Relaxed structures: I4/mmm In(001) on I4/mcm V5Si3(100)

4 cells of In(001) on 1 of V5Si3(100), with [110] along [001]; the film is strained by +0.3% and −0.1% in the plane and +0.2% along its normal. The learned potential PET-MAD placed the film on the substrate, for up to three pairs of terminations. DFT then relaxed up to 6 Å on each side of the interface, with the rest of the substrate held and the rest of the film rigid, and the same atoms of each slab alone.

The interface (In20Si18V30), relaxed in r2SCAN+rVV10:
68
Lattice="4.6904 0 0 0 9.3401 0 0 0 38.4" pbc="T T F"
Si 2.351 1.678 7.065
Si 0.004 7.668 7.071
V 0.006 2.461 7.79
V 2.351 6.878 7.793
Si 1.178 4.669 8.326
Si 3.523 4.669 8.329
V 1.18 0.002 8.499
V 3.518 0.002 8.501
V 2.349 2.645 9.285
V 0.004 6.693 9.283
Si 0.003 1.549 10.049
Si 2.349 7.793 10.051
V 0.002 3.999 10.527
V 2.347 5.343 10.526
V 2.347 0.714 11.074
V 0.003 8.63 11.073
Si 2.344 3.137 11.635
Si 4.687 6.204 11.635
V 0 2.099 12.461
V 2.345 7.241 12.461
Si 1.173 0 13.156
Si 3.518 0 13.156
V 1.173 4.67 13.156
V 3.518 4.67 13.156
V 2.345 2.099 13.852
V 0 7.241 13.852
Si 0 3.119 14.708
Si 2.345 6.221 14.708
V 4.688 0.693 15.252
V 2.342 8.648 15.252
V 2.341 3.987 15.739
V 4.688 5.354 15.739
Si 2.34 1.574 16.288
Si 4.685 7.767 16.288
V 4.684 2.583 17.095
V 2.338 6.759 17.095
V 1.166 0.001 17.789
V 3.511 0 17.789
Si 1.165 4.67 17.844
Si 3.511 4.672 17.842
V 2.338 2.59 18.609
V 4.682 6.753 18.608
Si 4.683 1.531 19.329
Si 2.336 7.811 19.33
V 4.675 3.908 19.859
V 2.337 5.433 19.86
V 2.337 0.776 20.255
V 4.681 8.568 20.253
In 2.342 3.329 21.597
In 0.003 6.013 21.593
In 0.013 1.337 22.161
In 2.36 8.007 22.164
In 2.548 5.654 24.214
In 0.204 3.604 24.269
In 2.493 1.16 24.416
In 0.145 8.08 24.415
In 0.131 1.132 26.75
In 2.476 3.467 26.75
In 0.131 5.802 26.75
In 2.476 8.137 26.75
In 2.477 1.127 29.111
In 0.132 3.462 29.111
In 2.477 5.796 29.111
In 0.132 8.132 29.111
In 0.132 1.131 31.472
In 2.477 3.466 31.472
In 0.132 5.801 31.472
In 2.477 8.136 31.472

The strained slab of I4/mmm In(001) alone (In20), relaxed in r2SCAN+rVV10:
20
Lattice="4.6904 0 0 0 9.3401 0 0 0 23.04" pbc="T T F"
In 0.101 1.149 6.81
In 2.446 3.484 6.81
In 0.101 5.819 6.81
In 2.446 8.154 6.81
In 2.446 1.147 9.169
In 0.101 3.482 9.169
In 2.446 5.817 9.169
In 0.101 8.152 9.169
In 0.102 1.148 11.508
In 2.447 3.483 11.508
In 0.102 5.818 11.508
In 2.447 8.153 11.508
In 2.448 1.143 13.868
In 0.103 3.478 13.868
In 2.448 5.813 13.868
In 0.103 8.148 13.868
In 0.103 1.147 16.23
In 2.448 3.482 16.23
In 0.103 5.817 16.23
In 2.448 8.152 16.23

The interface (In20Si18V30), relaxed in r2SCAN+rVV10:
68
Lattice="4.6904 0 0 0 9.3401 0 0 0 38.4" pbc="T T F"
V 0.003 3.94 6.821
V 2.349 5.403 6.816
Si 2.35 2.988 7.479
Si 0.004 6.354 7.475
V 0.005 2.198 8.39
V 2.348 7.14 8.389
Si 1.175 0.001 8.883
Si 3.522 9.338 8.881
V 1.175 4.673 9.068
V 3.522 4.67 9.069
V 2.351 2.067 9.792
V 0.007 7.272 9.792
Si 0.004 3.128 10.633
Si 2.35 6.215 10.632
V 0.001 0.673 11.083
V 2.347 8.67 11.083
V 2.348 3.961 11.645
V 0.003 5.383 11.648
Si 2.342 1.536 12.179
Si 4.689 7.804 12.178
V 0 2.571 13.024
V 2.345 6.769 13.024
V 1.173 0 13.719
V 3.518 0 13.719
Si 1.173 4.67 13.719
Si 3.518 4.67 13.719
V 2.345 2.571 14.415
V 0 6.769 14.415
Si 0 1.538 15.279
Si 2.345 7.801 15.275
V 0 3.976 15.807
V 2.345 5.36 15.805
V 2.345 0.666 16.382
V 0 8.673 16.384
Si 2.345 3.107 16.809
Si 0 6.229 16.803
V 0 2.037 17.688
V 2.345 7.302 17.677
V 1.172 4.669 18.331
V 3.517 4.669 18.332
Si 1.172 9.338 18.608
Si 3.517 9.338 18.609
V 4.69 7.152 19.042
V 2.345 2.188 19.059
Si 4.69 3.109 19.895
Si 2.344 6.24 19.88
V 2.345 3.908 20.827
V 4.69 5.46 20.823
In 0 8.25 21.606
In 2.342 1.091 21.657
In 0.001 3.412 22.699
In 2.344 6.021 22.684
In 4.68 0.802 24.085
In 2.335 8.313 24.617
In 2.345 3.295 24.738
In 4.688 5.863 24.768
In 2.352 1.172 27.021
In 0.007 3.507 27.021
In 2.352 5.842 27.021
In 0.007 8.177 27.021
In 0.008 1.166 29.382
In 2.353 3.502 29.382
In 0.008 5.836 29.382
In 2.353 8.171 29.382
In 2.353 1.171 31.743
In 0.008 3.505 31.743
In 2.353 5.84 31.743
In 0.008 8.175 31.743

The interface (In20Si18V30), relaxed in r2SCAN+rVV10:
68
Lattice="4.6904 0 0 0 9.3401 0 0 0 38.4" pbc="T T F"
V 0.001 3.892 7.102
V 2.346 5.445 7.099
V 2.347 0.636 7.501
V 0.001 8.696 7.503
Si 2.348 3.059 7.781
Si 4.689 6.279 7.782
V 0.001 2.046 8.618
V 2.345 7.297 8.617
V 1.174 4.67 9.341
V 3.518 4.669 9.346
Si 1.175 0.002 9.492
Si 3.52 0 9.494
V 2.349 2.131 10.128
V 0.001 7.21 10.127
Si 0.003 3.126 10.917
Si 2.345 6.217 10.916
V 0.002 0.717 11.546
V 2.347 8.625 11.545
V 2.347 3.965 11.973
V 0.001 5.38 11.975
Si 2.345 1.551 12.515
Si 0 7.789 12.515
V 0 2.571 13.371
V 2.345 6.769 13.371
V 1.173 0 14.066
V 3.518 0 14.066
Si 1.173 4.67 14.066
Si 3.518 4.67 14.066
V 2.345 2.571 14.761
V 0 6.769 14.761
Si 4.69 1.543 15.596
Si 2.344 7.798 15.597
V 0.003 3.971 16.177
V 2.349 5.369 16.178
V 2.345 0.674 16.681
V 4.689 8.667 16.68
Si 2.362 3.118 17.182
Si 0.017 6.224 17.182
V 0.011 2.036 17.96
V 2.358 7.303 17.962
V 1.188 4.658 18.741
V 3.531 4.687 18.741
Si 3.529 0.008 18.869
Si 1.184 9.329 18.864
V 2.332 2.107 19.397
V 4.68 7.234 19.399
Si 4.687 2.878 20.186
Si 2.344 6.465 20.192
In 2.517 3.755 21.613
In 0.169 5.529 21.592
In 1.398 0.877 21.784
In 3.763 8.394 21.847
In 4.321 1.335 24.215
In 1.988 8.304 24.277
In 1.989 3.558 24.433
In 4.346 6.114 24.383
In 2.024 1.304 26.605
In 4.369 3.639 26.605
In 2.024 5.974 26.605
In 4.369 8.309 26.605
In 4.37 1.298 28.965
In 2.025 3.634 28.965
In 4.37 5.968 28.965
In 2.025 8.303 28.965
In 2.025 1.302 31.326
In 4.37 3.637 31.326
In 2.025 5.973 31.326
In 4.37 8.308 31.326
